Relaxed structures from a DFT study of interstitial Pt inside the layer in free-standing monolayer 2H-WSe2

They can include metastable forms and reference structures, such as a clean host or a free molecule. Learned potentials proposed many of the starting structures, and made any amorphous part.

A slab (PtSe72W36, charge -2), relaxed in r2SCAN+rVV10:
109
Lattice="19.7951 0 0 -9.8975 17.143 0 0 0 19" pbc="T T F"
Se 8.159 16.084 7.498
Se 9.865 1.899 7.614
Se 13.188 1.9 7.58
Se 8.214 4.743 7.646
Se 11.527 4.758 7.589
Se 14.853 4.757 7.575
Se -3.288 7.64 7.569
Se 0.022 7.614 7.634
Se 6.592 7.6 7.642
Se 9.884 7.616 7.605
Se 13.188 7.621 7.579
Se -4.941 10.488 7.584
Se -1.635 10.481 7.588
Se 1.661 10.465 7.607
Se 4.958 10.466 7.621
Se 8.255 10.48 7.63
Se 11.54 10.493 7.624
Se -3.302 13.345 7.645
Se -0.003 13.331 7.595
Se 3.296 13.314 7.592
Se 6.61 13.317 7.644
Se 1.619 16.178 7.584
Se 4.895 16.167 7.573
Se 6.542 1.891 7.726
Se 16.53 1.895 7.657
Se 4.92 4.713 7.732
Se -1.63 4.781 7.67
Se 1.668 4.766 7.733
Se 3.313 7.598 7.67
Se -6.588 13.37 7.717
Se 9.944 13.371 7.725
Se -4.97 16.19 7.743
Se -1.678 16.193 7.651
Se 0.06 2.049 7.753
Se 3.223 1.832 8.016
Se -8.331 16.252 8.046
W 14.82 2.861 9.249
W 13.198 5.708 9.236
W -4.941 8.575 9.235
W 3.26 17.133 9.245
W 19.282 0.151 9.277
W 8.255 2.844 9.321
W 11.542 2.849 9.251
W 6.6 5.719 9.333
W 9.891 5.712 9.271
W 16.46 5.768 9.251
W -1.65 8.588 9.259
W 1.655 8.594 9.3
W 4.963 8.586 9.306
W 8.251 8.568 9.288
W 11.546 8.563 9.259
W -6.564 11.391 9.288
W -3.28 11.408 9.266
W 0.01 11.43 9.262
W 3.3 11.425 9.272
W 6.596 11.413 9.295
W 9.889 11.414 9.316
W -1.621 14.267 9.292
W 1.649 14.275 9.256
W 4.917 14.28 9.264
W 8.224 14.299 9.335
W 6.553 17.023 9.254
W 0.008 17.132 9.277
W -1.634 2.918 9.375
W 3.296 5.746 9.392
W 0.018 5.773 9.357
W -4.88 14.271 9.386
W -3.276 17.107 9.385
W 4.984 2.868 9.456
W 11.599 14.185 9.472
W 1.622 3.083 9.601
W -6.399 16.984 9.639
Pt 1.269 0.685 10.799
Se 9.933 1.895 10.945
Se 13.187 1.899 10.909
Se 16.431 1.862 10.918
Se 11.558 4.758 10.91
Se 14.832 4.763 10.908
Se 9.912 7.612 10.935
Se 13.206 7.607 10.9
Se -3.315 7.651 10.919
Se -4.916 10.431 10.93
Se 11.561 10.441 10.945
Se -1.633 10.475 10.929
Se 1.651 10.501 10.945
Se 0.031 13.318 10.939
Se 3.289 13.329 10.931
Se 1.653 16.174 10.929
Se 4.885 16.176 10.931
Se 8.276 4.765 10.968
Se -1.731 4.883 10.971
Se 6.616 7.638 10.972
Se -0.02 7.698 10.971
Se 3.315 7.693 10.993
Se 4.943 10.492 10.959
Se 8.241 10.458 10.967
Se -6.482 13.18 11.033
Se -3.218 13.264 10.977
Se 6.555 13.322 10.953
Se 9.852 13.286 11.017
Se -1.57 16.157 10.978
Se 6.679 1.893 11.052
Se 4.986 4.82 11.058
Se 8.1 16.149 11.075
Se 1.65 4.992 11.159
Se -4.719 16.069 11.186
Se 3.439 1.99 11.254
Se -0.186 2.445 11.433
Se -7.85 15.726 11.502

A slab (PtSe72W36, charge -2, net moment 2 μB), relaxed in HSE06:
109
Lattice="19.7233 0 0 -9.8616 17.0809 0 0 0 19" pbc="T T F"
Se 8.059 16.04 7.5
Se 13.148 1.898 7.636
Se 11.492 4.738 7.629
Se 14.802 4.732 7.637
Se -3.274 7.598 7.615
Se 9.85 7.583 7.629
Se 13.144 7.589 7.612
Se -4.918 10.446 7.615
Se -1.633 10.444 7.627
Se 1.644 10.429 7.637
Se 4.92 10.42 7.635
Se 8.218 10.436 7.636
Se 11.499 10.453 7.636
Se 6.55 13.25 7.634
Se -0.008 13.289 7.637
Se 3.27 13.275 7.621
Se 1.623 16.131 7.635
Se 4.889 16.128 7.634
Se 9.839 1.896 7.662
Se 16.487 1.911 7.715
Se -1.608 4.739 7.74
Se 8.188 4.727 7.681
Se 0.016 7.58 7.679
Se 3.287 7.568 7.699
Se 6.562 7.572 7.662
Se -6.561 13.318 7.739
Se -3.289 13.304 7.679
Se 9.899 13.322 7.714
Se -1.664 16.142 7.7
Se 6.526 1.888 7.77
Se 1.654 4.732 7.795
Se 4.898 4.707 7.77
Se -4.936 16.147 7.795
Se 0.052 1.932 7.974
Se -8.162 16.159 7.973
Se 3.207 1.851 8.075
W 11.504 2.847 9.299
W 14.777 2.839 9.313
W -3.31 5.738 9.302
W 9.861 5.693 9.301
W 13.144 5.693 9.278
W -4.927 8.542 9.268
W 8.218 8.539 9.299
W 11.502 8.536 9.278
W -1.648 8.56 9.297
W 1.644 8.568 9.332
W 4.937 8.556 9.324
W -6.547 11.345 9.302
W -3.272 11.373 9.297
W 0.007 11.391 9.295
W 3.281 11.388 9.293
W 6.557 11.362 9.296
W 9.847 11.377 9.313
W -1.619 14.22 9.332
W 1.641 14.228 9.293
W 4.9 14.216 9.285
W 8.15 14.229 9.308
W 9.538 16.893 9.277
W 6.536 17.024 9.308
W 0.017 17.078 9.324
W 3.257 17.078 9.296
W 8.232 2.841 9.36
W 3.281 5.739 9.43
W 6.576 5.709 9.36
W 0.02 5.757 9.414
W -4.865 14.219 9.414
W -3.25 17.052 9.43
W 4.98 2.875 9.494
W 18.038 2.911 9.465
W 11.541 14.166 9.465
W 1.637 3.09 9.686
W -6.367 16.954 9.686
Se 13.15 7.592 10.929
Pt 1.284 0.741 10.96
Se 9.899 1.896 10.987
Se 13.134 1.893 10.964
Se 16.367 1.857 11.004
Se 8.247 4.761 10.995
Se 11.513 4.751 10.95
Se 14.772 4.755 10.952
Se -1.725 4.883 11.032
Se -3.308 7.628 10.953
Se 6.592 7.625 10.987
Se 9.872 7.595 10.95
Se -0.022 7.686 11.009
Se 3.303 7.68 11.02
Se -4.909 10.402 10.953
Se -1.634 10.444 10.958
Se 8.207 10.427 10.963
Se 11.504 10.414 10.952
Se 1.645 10.47 10.971
Se 4.922 10.455 10.97
Se -6.495 13.145 11.032
Se -3.216 13.219 11.009
Se 9.792 13.245 11.004
Se 0.028 13.27 10.972
Se 3.278 13.279 10.955
Se 6.528 13.254 10.957
Se -1.559 16.1 11.02
Se 1.654 16.115 10.97
Se 4.881 16.107 10.957
Se 6.665 1.896 11.088
Se 4.975 4.823 11.088
Se 8.078 16.051 11.061
Se 1.651 5.004 11.217
Se -4.702 16.008 11.217
Se 3.462 1.999 11.277
Se -0.192 2.464 11.5
Se -7.823 15.682 11.5

A slab (PtSe72W36, charge -2), relaxed in HSE06:
109
Lattice="19.7233 0 0 -9.8616 17.0809 0 0 0 19" pbc="T T F"
Se 8.128 16.024 7.513
Se 9.83 1.895 7.617
Se 13.144 1.894 7.584
Se 11.487 4.741 7.591
Se 14.801 4.74 7.578
Se -3.278 7.615 7.572
Se 0.021 7.594 7.636
Se 6.567 7.575 7.645
Se 9.847 7.589 7.608
Se 13.14 7.594 7.579
Se -1.632 10.449 7.59
Se 1.652 10.432 7.608
Se 4.939 10.431 7.623
Se 8.222 10.442 7.633
Se -4.926 10.454 7.584
Se 11.495 10.456 7.626
Se -3.295 13.302 7.646
Se -0.007 13.286 7.597
Se 3.279 13.266 7.594
Se 1.611 16.123 7.589
Se 4.867 16.1 7.567
Se 6.518 1.887 7.731
Se 16.483 1.882 7.671
Se 4.902 4.701 7.738
Se 8.185 4.728 7.65
Se -1.62 4.775 7.669
Se 1.665 4.757 7.744
Se 3.3 7.577 7.673
Se -6.572 13.328 7.72
Se 6.585 13.27 7.65
Se 9.905 13.322 7.727
Se -1.676 16.139 7.655
Se 0.071 2.06 7.771
Se -4.959 16.137 7.752
Se 3.209 1.831 8.029
Se -8.316 16.211 8.066
W 14.771 2.851 9.249
W 13.151 5.689 9.235
W -4.927 8.548 9.232
W 3.252 17.07 9.244
W 19.19 0.169 9.281
W 8.227 2.836 9.322
W 11.502 2.84 9.251
W 6.576 5.702 9.334
W 9.858 5.692 9.27
W 16.403 5.747 9.25
W 8.221 8.537 9.287
W 11.504 8.532 9.257
W -1.645 8.563 9.257
W 1.647 8.57 9.3
W 4.944 8.559 9.306
W -6.543 11.353 9.284
W -3.272 11.372 9.263
W 0.008 11.393 9.26
W 3.285 11.386 9.272
W 6.569 11.372 9.295
W 9.85 11.373 9.315
W -1.62 14.218 9.291
W 1.64 14.224 9.255
W 4.891 14.228 9.264
W 8.195 14.24 9.338
W 6.507 16.943 9.254
W 0.006 17.075 9.277
W -1.623 2.933 9.379
W 3.288 5.737 9.394
W 0.015 5.765 9.359
W -4.867 14.221 9.385
W -3.265 17.048 9.386
W 4.969 2.862 9.458
W 11.545 14.135 9.472
W 1.622 3.084 9.61
W -6.38 16.929 9.646
Pt 1.257 0.696 10.823
Se 16.382 1.845 10.905
Se 9.899 1.89 10.943
Se 13.144 1.893 10.905
Se 11.519 4.741 10.906
Se 14.779 4.747 10.905
Se -3.305 7.628 10.912
Se 9.877 7.585 10.93
Se 13.158 7.581 10.895
Se -4.902 10.397 10.924
Se -1.631 10.443 10.922
Se 11.518 10.403 10.939
Se 1.641 10.468 10.941
Se 0.027 13.273 10.934
Se 3.271 13.281 10.928
Se 1.645 16.118 10.922
Se 4.857 16.11 10.935
Se 6.657 1.888 11.049
Se 8.248 4.751 10.964
Se -1.724 4.882 10.974
Se 6.592 7.614 10.969
Se -0.022 7.681 10.968
Se 3.302 7.675 10.991
Se 8.209 10.42 10.963
Se 4.923 10.458 10.956
Se -6.466 13.134 11.026
Se -3.21 13.219 10.973
Se 9.814 13.232 11.018
Se 6.527 13.274 10.95
Se -1.566 16.101 10.975
Se 4.969 4.809 11.056
Se 8.06 16.09 11.072
Se 3.427 1.991 11.245
Se 1.645 4.994 11.157
Se -4.704 16.009 11.184
Se -0.181 2.463 11.434
Se -7.826 15.672 11.487

A slab (PtSe72W36, charge +1, net moment 1 μB), relaxed in HSE06:
109
Lattice="19.7233 0 0 -9.8616 17.0809 0 0 0 19" pbc="T T F"
Se 16.201 2.616 7.505
Pt 17.682 0.893 7.831
Se 0.197 1.987 7.821
Se 8.366 15.674 7.778
Se -1.609 5.033 7.866
Se -8.092 16.033 7.921
Se 4.838 15.981 7.944
Se 3.362 1.908 8.014
Se 13.07 1.904 7.974
Se 1.694 4.83 8.017
Se 14.698 4.97 8.002
Se 6.596 1.903 8.085
Se 9.833 1.903 8.072
Se 4.956 4.764 8.104
Se 8.215 4.758 8.127
Se 11.469 4.781 8.099
Se 3.307 7.62 8.121
Se -3.306 7.715 8.072
Se 0.026 7.688 8.083
Se 13.113 7.657 8.128
Se 1.646 10.448 8.128
Se 4.927 10.398 8.149
Se -4.935 10.464 8.13
Se -1.641 10.48 8.114
Se 9.904 13.139 8.095
Se -6.544 13.238 8.094
Se 3.262 13.219 8.101
Se 6.541 13.158 8.103
Se -3.277 13.282 8.105
Se -0.006 13.277 8.105
Se -4.887 16.114 8.065
Se -1.643 16.123 8.085
Se 1.611 16.104 8.061
Se 6.581 7.586 8.157
Se 9.852 7.595 8.162
Se 8.217 10.386 8.164
Se 11.509 10.407 8.151
W -1.659 3.094 9.372
W 14.721 2.956 9.532
W -9.773 16.977 9.466
W 1.688 2.89 9.622
W 6.512 16.801 9.562
W 3.32 17.066 9.644
W 6.583 0.005 9.745
W 9.858 0.007 9.734
W 4.94 2.841 9.736
W 11.497 2.842 9.712
W 0.003 5.737 9.674
W -3.274 5.767 9.652
W 8.228 14.116 9.719
W -8.204 14.22 9.707
W 4.91 14.195 9.735
W -6.579 17.073 9.667
W 8.22 2.845 9.766
W 3.289 5.705 9.751
W 6.574 5.683 9.8
W 9.854 5.688 9.8
W 13.119 5.744 9.759
W 4.93 8.522 9.818
W 8.214 8.516 9.836
W 11.499 8.54 9.829
W -4.942 8.572 9.786
W -1.642 8.579 9.759
W 1.655 8.556 9.785
W 6.565 11.337 9.815
W 9.874 11.334 9.818
W -3.284 11.405 9.788
W 0.001 11.4 9.789
W 3.283 11.364 9.801
W 13.148 11.384 9.801
W -4.925 14.235 9.752
W -1.641 14.241 9.767
W 1.643 14.223 9.752
Se 16.46 1.864 10.955
Se -0.107 1.893 11.05
Se 8.252 16.12 11.213
Se 3.239 1.891 11.337
Se 13.224 1.909 11.285
Se -1.656 4.724 11.275
Se 1.609 4.718 11.347
Se 14.824 4.734 11.311
Se -8.263 16.163 11.302
Se 6.566 1.891 11.417
Se 9.885 1.892 11.405
Se 4.906 4.718 11.426
Se 11.52 4.712 11.421
Se -3.278 7.585 11.401
Se -0.008 7.576 11.404
Se -1.642 10.45 11.449
Se -6.583 13.317 11.419
Se -3.289 13.312 11.437
Se 0.005 13.309 11.437
Se 3.281 13.285 11.431
Se 6.569 13.276 11.424
Se 9.881 13.281 11.414
Se -1.635 16.148 11.415
Se 4.916 16.124 11.37
Se -4.959 16.157 11.38
Se 1.686 16.165 11.358
Se 8.216 4.719 11.457
Se 3.27 7.566 11.456
Se 6.564 7.559 11.488
Se 9.864 7.563 11.492
Se 13.162 7.59 11.468
Se 1.632 10.437 11.463
Se 4.915 10.416 11.484
Se 8.217 10.416 11.495
Se 11.522 10.434 11.493
Se -4.922 10.455 11.462

A slab (PtSe72W36, charge +2), relaxed in HSE06:
109
Lattice="19.7233 0 0 -9.8616 17.0809 0 0 0 19" pbc="T T F"
Se 16.199 2.607 7.528
Pt 17.698 0.888 7.838
Se 0.205 1.987 7.792
Se -1.605 5.038 7.831
Se 8.372 15.673 7.763
Se -8.077 16.028 7.88
Se 4.827 15.985 7.901
Se 3.367 1.911 7.99
Se 13.066 1.91 7.958
Se 1.698 4.833 7.992
Se 14.697 4.972 7.976
Se -4.884 16.116 8.043
Se 1.609 16.107 8.042
Se 6.599 1.903 8.061
Se 9.831 1.904 8.052
Se 4.958 4.765 8.082
Se 8.215 4.758 8.106
Se 11.465 4.78 8.078
Se 3.31 7.621 8.098
Se 6.581 7.586 8.133
Se 9.85 7.595 8.138
Se -3.306 7.712 8.051
Se 0.029 7.686 8.063
Se 13.111 7.657 8.104
Se 1.645 10.448 8.104
Se 4.925 10.396 8.125
Se 8.216 10.384 8.14
Se 11.509 10.406 8.124
Se -4.935 10.463 8.104
Se -1.64 10.48 8.091
Se 9.904 13.14 8.071
Se -6.543 13.236 8.071
Se 3.265 13.22 8.085
Se 6.54 13.154 8.076
Se -3.275 13.281 8.08
Se -0.006 13.277 8.082
Se -1.642 16.123 8.064
W -1.663 3.118 9.353
W -9.743 16.962 9.438
W 14.709 2.964 9.524
W 6.47 16.788 9.541
W 1.69 2.894 9.599
W 0.002 5.725 9.65
W -3.271 5.757 9.63
W -6.587 17.073 9.641
W 3.328 17.066 9.625
W 6.585 0.008 9.724
W 9.856 0.01 9.715
W 4.944 2.84 9.714
W 8.218 2.845 9.747
W 11.491 2.843 9.696
W 3.288 5.706 9.729
W 13.117 5.743 9.736
W -1.641 8.579 9.736
W 8.219 14.117 9.695
W -8.207 14.23 9.681
W -4.921 14.234 9.728
W -1.641 14.239 9.746
W 1.64 14.225 9.731
W 4.926 14.206 9.711
W 6.575 5.686 9.779
W 9.854 5.69 9.78
W 4.933 8.521 9.797
W 8.214 8.515 9.814
W 11.496 8.541 9.806
W -4.944 8.572 9.763
W 1.659 8.557 9.764
W 6.562 11.338 9.792
W 9.876 11.334 9.793
W -3.285 11.405 9.765
W 0.002 11.4 9.767
W 3.283 11.36 9.78
W 13.146 11.381 9.776
Se 16.455 1.863 10.937
Se -0.108 1.884 11.019
Se 8.253 16.134 11.177
Se 3.24 1.893 11.313
Se 13.215 1.909 11.272
Se -1.657 4.723 11.265
Se 1.611 4.718 11.327
Se 14.821 4.743 11.298
Se -8.257 16.162 11.289
Se 1.684 16.165 11.338
Se 6.566 1.891 11.4
Se 9.88 1.892 11.39
Se 4.908 4.719 11.405
Se 8.215 4.721 11.438
Se 11.518 4.715 11.403
Se -3.279 7.583 11.377
Se -0.007 7.573 11.379
Se 3.272 7.567 11.436
Se 13.16 7.592 11.445
Se -1.643 10.449 11.427
Se 1.631 10.437 11.443
Se -4.922 10.455 11.439
Se -6.585 13.317 11.393
Se -3.29 13.31 11.417
Se 0.005 13.308 11.418
Se 3.286 13.288 11.404
Se 6.568 13.273 11.405
Se 9.881 13.284 11.387
Se -1.637 16.146 11.395
Se 4.911 16.124 11.367
Se -4.96 16.158 11.356
Se 6.565 7.56 11.469
Se 9.863 7.565 11.472
Se 4.914 10.415 11.464
Se 8.218 10.416 11.471
Se 11.522 10.434 11.471

A slab (PtSe72W36), relaxed in HSE06:
109
Lattice="19.7233 0 0 -9.8616 17.0809 0 0 0 19" pbc="T T F"
Se 8.748 15.616 7.492
Se 0.18 2.013 7.797
Se 16.148 2.291 7.775
Se -1.662 4.94 7.925
Se -7.924 16.003 7.883
Se 3.387 1.893 8.029
Se 1.684 4.81 8.02
Se 10.012 13.105 8.019
Se 6.533 13.24 7.999
Se 4.718 16.119 7.987
Pt 17.81 0.623 8.131
Se 6.609 1.899 8.14
Se 13.022 1.916 8.13
Se 4.958 4.757 8.114
Se 14.689 4.855 8.11
Se 3.3 7.614 8.099
Se 6.583 7.588 8.138
Se -3.314 7.654 8.108
Se 0.006 7.655 8.077
Se -4.908 10.426 8.15
Se 4.917 10.422 8.09
Se 8.229 10.402 8.113
Se 11.546 10.382 8.142
Se -1.642 10.456 8.128
Se 1.631 10.45 8.106
Se -6.466 13.204 8.092
Se -3.247 13.267 8.14
Se -0.014 13.285 8.136
Se 3.235 13.274 8.094
Se -4.823 16.102 8.104
Se 1.557 16.138 8.133
Se 9.825 1.912 8.173
Se 8.217 4.753 8.171
Se 11.461 4.767 8.179
Se 9.861 7.587 8.175
Se 13.125 7.614 8.166
Se -1.636 16.127 8.155
W -9.622 16.925 9.387
W -1.68 3.009 9.457
W 8.285 14.139 9.536
W 16.09 0.063 9.637
W 1.692 2.861 9.616
W 14.696 2.914 9.726
W -3.288 5.729 9.718
W -0.01 5.713 9.675
W 3.285 5.707 9.743
W 6.563 11.395 9.726
W -8.129 14.206 9.671
W 4.914 14.271 9.684
W -6.521 17.053 9.691
W 6.594 0.002 9.808
W 9.829 0.007 9.831
W 4.94 2.845 9.762
W 8.199 2.858 9.836
W 11.456 2.865 9.835
W 6.563 5.703 9.81
W 9.838 5.706 9.848
W 13.108 5.735 9.831
W -4.934 8.546 9.818
W 4.929 8.549 9.778
W 8.208 8.544 9.81
W 11.502 8.541 9.841
W -1.641 8.552 9.771
W 1.65 8.552 9.761
W 9.894 11.345 9.77
W -6.55 11.362 9.806
W -3.271 11.382 9.812
W 0.004 11.387 9.793
W 3.285 11.38 9.758
W -4.892 14.215 9.784
W -1.636 14.228 9.819
W 1.621 14.238 9.789
W 3.211 17.067 9.778
Se -0.06 1.805 11.04
Se 8.204 16.173 10.983
Se 16.443 1.959 11.228
Se 3.235 1.888 11.349
Se -1.635 4.703 11.312
Se 1.609 4.7 11.336
Se 9.867 13.328 11.317
Se 6.633 13.356 11.297
Se -8.221 16.126 11.302
Se 13.139 1.906 11.442
Se 4.891 4.74 11.434
Se 14.8 4.765 11.419
Se -3.265 7.572 11.436
Se 0.008 7.56 11.397
Se 3.278 7.586 11.426
Se 1.659 10.434 11.438
Se 4.94 10.465 11.42
Se 8.196 10.477 11.429
Se -6.57 13.292 11.425
Se 3.325 13.294 11.392
Se -4.944 16.133 11.428
Se 4.867 16.1 11.45
Se 6.538 1.902 11.472
Se 9.83 1.904 11.505
Se 8.182 4.758 11.499
Se 11.485 4.76 11.508
Se 6.551 7.608 11.465
Se 9.836 7.613 11.5
Se 13.151 7.61 11.505
Se -4.913 10.437 11.482
Se -1.624 10.422 11.46
Se 11.508 10.454 11.482
Se -3.279 13.278 11.477
Se 0.014 13.273 11.469
Se -1.659 16.124 11.492
Se 1.613 16.122 11.474

A slab (PtSe72W36, net moment 2 μB), relaxed in HSE06:
109
Lattice="19.7233 0 0 -9.8616 17.0809 0 0 0 19" pbc="T T F"
Se 7.66 15.809 7.415
Se 6.414 13.111 7.905
Se 4.701 16.08 7.905
Se 13.109 1.917 7.999
Se 16.46 1.953 7.969
Se 11.487 4.749 8.049
Se 14.793 4.774 8.022
Se -1.62 4.865 8.037
Se -3.285 7.623 8.048
Se 9.856 7.573 8.049
Se 13.147 7.59 8.036
Se -4.902 10.424 8.048
Se 4.885 10.381 8.029
Se 8.215 10.394 7.999
Se 11.531 10.424 8.022
Se -6.458 13.245 8.037
Se 3.191 13.229 7.989
Se 9.921 13.278 7.969
Se 1.571 16.121 8.029
Se 9.827 1.903 8.08
Se 0.027 2.051 8.128
Se 8.192 4.729 8.104
Se 1.662 4.917 8.072
Se 3.294 7.611 8.105
Se 6.562 7.558 8.08
Se 0 7.651 8.088
Se -1.633 10.444 8.062
Se 1.622 10.427 8.061
Se -3.236 13.255 8.088
Se -0.02 13.272 8.061
Se -8.071 16.079 8.128
Se -4.772 16.061 8.072
Se -1.622 16.127 8.105
Se 6.532 1.891 8.161
Se 4.905 4.711 8.161
Se 3.178 1.834 8.342
Pt 9.236 16.719 8.97
W 8.064 14.201 9.426
W 6.469 16.963 9.426
W 14.782 2.84 9.638
W 9.851 11.38 9.638
W 4.854 14.189 9.588
W 9.877 0.002 9.743
W 13.09 0.002 9.652
W 11.501 2.849 9.705
W -1.676 3.031 9.721
W -3.29 5.734 9.705
W 9.86 5.692 9.728
W 13.147 5.695 9.696
W 8.218 8.535 9.705
W 11.505 8.538 9.696
W 14.787 8.537 9.708
W -1.656 8.574 9.736
W 4.94 8.552 9.743
W 6.547 11.334 9.652
W -6.541 11.364 9.705
W -3.264 11.359 9.736
W 0.002 11.388 9.735
W 3.271 11.379 9.701
W -8.075 14.113 9.721
W 1.628 14.223 9.701
W 8.215 2.84 9.777
W 6.568 5.694 9.777
W 0.001 5.794 9.778
W 3.293 5.765 9.811
W 1.644 8.577 9.758
W -4.843 14.185 9.777
W -1.612 14.216 9.758
W -3.222 17.05 9.811
W 4.932 2.847 9.859
W 1.597 3.264 9.889
W -6.237 16.831 9.888
W 1.32 0.761 9.974
Se 8.165 16.101 11.043
Se 16.444 1.775 11.198
Se 6.554 13.292 11.222
Se 9.76 13.353 11.198
Se 4.927 16.11 11.222
Se 13.175 1.892 11.33
Se 14.792 4.713 11.335
Se 8.226 10.463 11.33
Se 11.478 10.453 11.335
Se 3.297 13.291 11.338
Se 9.897 1.904 11.406
Se 11.52 4.744 11.371
Se -1.69 4.849 11.428
Se 8.239 4.757 11.42
Se -3.313 7.608 11.383
Se 6.598 7.618 11.406
Se 9.868 7.604 11.371
Se 13.138 7.585 11.364
Se -0.025 7.684 11.427
Se 3.312 7.68 11.439
Se -4.929 10.407 11.383
Se -1.634 10.444 11.41
Se 1.654 10.472 11.404
Se 4.938 10.467 11.371
Se -6.507 13.193 11.427
Se -3.22 13.216 11.427
Se 0.035 13.276 11.404
Se -1.554 16.109 11.439
Se 1.672 16.123 11.371
Se 3.238 1.869 11.494
Se 6.607 1.892 11.475
Se -0.044 2.164 11.536
Se 4.943 4.775 11.475
Se -8.009 15.96 11.536
Se 1.649 5.014 11.585
Se -4.694 16.001 11.585

A slab (PtSe72W36, charge -1, net moment 1 μB), relaxed in HSE06:
109
Lattice="19.7233 0 0 -9.8616 17.0809 0 0 0 19" pbc="T T F"
Se 8.104 16.065 7.537
Se 9.84 1.898 7.618
Se 13.149 1.902 7.601
Se 8.189 4.728 7.636
Se 11.492 4.739 7.588
Se 14.797 4.736 7.599
Se -3.276 7.599 7.577
Se 0.015 7.578 7.639
Se 6.564 7.572 7.619
Se 9.85 7.582 7.588
Se 13.143 7.588 7.573
Se -4.918 10.444 7.577
Se -1.633 10.444 7.588
Se 1.647 10.431 7.596
Se 4.926 10.424 7.595
Se 8.222 10.437 7.602
Se 11.5 10.446 7.599
Se -3.291 13.305 7.639
Se -0.005 13.291 7.596
Se 3.28 13.281 7.585
Se 6.565 13.26 7.603
Se 1.629 16.134 7.595
Se 4.904 16.136 7.602
Se 6.525 1.888 7.722
Se 16.481 1.919 7.683
Se -1.616 4.745 7.703
Se 4.898 4.706 7.722
Se 3.287 7.569 7.654
Se -6.56 13.308 7.703
Se 9.903 13.314 7.684
Se -1.663 16.143 7.654
Se 1.651 4.719 7.771
Se -4.949 16.15 7.771
Se 0.024 1.933 7.935
Se -8.176 16.135 7.937
Se 3.201 1.848 8.019
W 13.141 5.694 9.241
W -4.928 8.542 9.23
W 11.502 8.533 9.241
W 9.877 -0.001 9.28
W 13.125 -0.001 9.26
W 8.229 2.842 9.315
W 11.501 2.849 9.259
W 14.776 2.849 9.281
W 6.576 5.706 9.315
W 9.86 5.692 9.26
W 16.406 5.739 9.267
W 8.218 8.536 9.26
W -1.647 8.559 9.259
W 1.646 8.567 9.29
W 4.938 8.554 9.28
W 13.174 11.338 9.267
W -3.272 11.375 9.259
W 0.01 11.392 9.254
W 3.286 11.389 9.253
W 6.562 11.367 9.26
W 9.856 11.371 9.282
W -1.619 14.222 9.29
W 1.644 14.232 9.253
W 4.91 14.222 9.253
W 8.169 14.209 9.289
W 9.617 16.941 9.306
W 6.528 17.051 9.289
W 4.975 2.872 9.446
W 18.028 2.921 9.436
W 3.288 5.736 9.383
W 0.014 5.756 9.375
W -4.87 14.214 9.375
W 11.544 14.151 9.436
W -3.249 17.06 9.383
W 1.622 3.051 9.651
W -6.408 16.959 9.652
Se 9.895 1.897 10.946
Se 13.129 1.897 10.927
Se 11.509 4.752 10.913
Se 14.764 4.764 10.922
Se -3.309 7.632 10.915
Se 6.59 7.62 10.946
Se 9.87 7.59 10.913
Se 13.149 7.591 10.893
Se -4.906 10.398 10.915
Se -1.631 10.445 10.919
Se 8.208 10.421 10.927
Se 11.508 10.404 10.922
Se 1.648 10.469 10.93
Se 4.924 10.452 10.93
Se 6.529 13.249 10.929
Se 0.03 13.273 10.93
Se 3.28 13.281 10.916
Se 1.652 16.119 10.93
Se 4.876 16.11 10.929
Pt 1.234 0.712 11.048
Se 6.661 1.899 11.042
Se 16.357 1.874 10.981
Se 4.976 4.818 11.042
Se 8.245 4.76 10.952
Se -1.733 4.9 11
Se -0.018 7.686 10.97
Se 3.304 7.677 10.976
Se -6.484 13.129 11
Se -3.214 13.221 10.97
Se 9.802 13.228 10.982
Se 8.073 16.049 11.001
Se -1.561 16.104 10.976
Se 3.453 1.994 11.23
Se 1.662 4.994 11.158
Se -4.705 16.022 11.159
Se -0.194 2.503 11.463
Se -7.79 15.661 11.463
